Relaxed crystal structures

Sr2GeO4 (Pna21), relaxed in r2SCAN:
{"group": "Pna2_1", "cell": {"a": 14.306, "b": 5.877, "c": 9.936}, "sites": [["Sr", "4a", 0.0442, 0.2237, 0], ["Sr", "4a", 0.1209, 0.203, 0.3672], ["Sr", "4a", 0.1286, 0.728, 0.7721], ["Sr", "4a", 0.2035, 0.7088, 0.142], ["Ge", "4a", 0.0207, 0.2723, 0.6536], ["Ge", "4a", 0.2355, 0.7188, 0.486], ["O", "4a", 0.005, 0.0458, 0.7651], ["O", "4a", 0.0301, 0.4782, 0.2221], ["O", "4a", 0.0433, 0.7865, 0.0051], ["O", "4a", 0.1232, 0.82, 0.5186], ["O", "4a", 0.1364, 0.3313, 0.6134], ["O", "4a", 0.2025, 0.1444, 0.135], ["O", "4a", 0.2038, 0.4652, 0.9305], ["O", "4a", 0.2478, 0.5074, 0.3624]]}

Cu2O (Pn-3m), relaxed in r2SCAN:
{"group": "Pn-3m", "origin": 2, "cell": {"a": 4.246}, "sites": [["Cu", "4b", 0, 0, 0], ["O", "2a", 0.25, 0.25, 0.25]]}
